Relaxed surfaces of BN (P63/mmc)

Miller indices refer to the conventional cell with roughly a = 2.5 Å, c = 6.7 Å. A slab's termination, or an adsorbate's site, needn't be the most stable one. Unless it was free, the lattice is the bulk crystal's, which may come from another functional.

A (0001) slab (4 B and 4 N atoms), relaxed in r2SCAN+rVV10:
8
Lattice="2.4903 0 0 -1.2451 2.1566 0 0 0 23.0483" pbc="T T F"
B 1.245 0.719 6.6
N 0 1.438 6.598
N 1.245 0.719 9.887
B 0 1.438 9.887
B 1.245 0.719 13.162
N 0 1.438 13.162
B 0 1.438 16.449
N 1.245 0.719 16.451

A (0001) slab (6 B and 6 N atoms), relaxed in r2SCAN+rVV10 with the first 4 atoms held:
12
Lattice="2.4903 0 0 -1.2451 2.1566 0 0 0 29.6272" pbc="T T F"
B 1.245 0.719 13.169
N 0 1.438 13.169
N 1.245 0.719 16.458
B 0 1.438 16.458
B 1.245 0.719 6.6
N 0 1.438 6.598
N 1.245 0.719 9.887
B 0 1.438 9.887
B 1.245 0.719 19.74
N 0 1.438 19.741
N 1.245 0.719 23.03
B 0 1.438 23.028
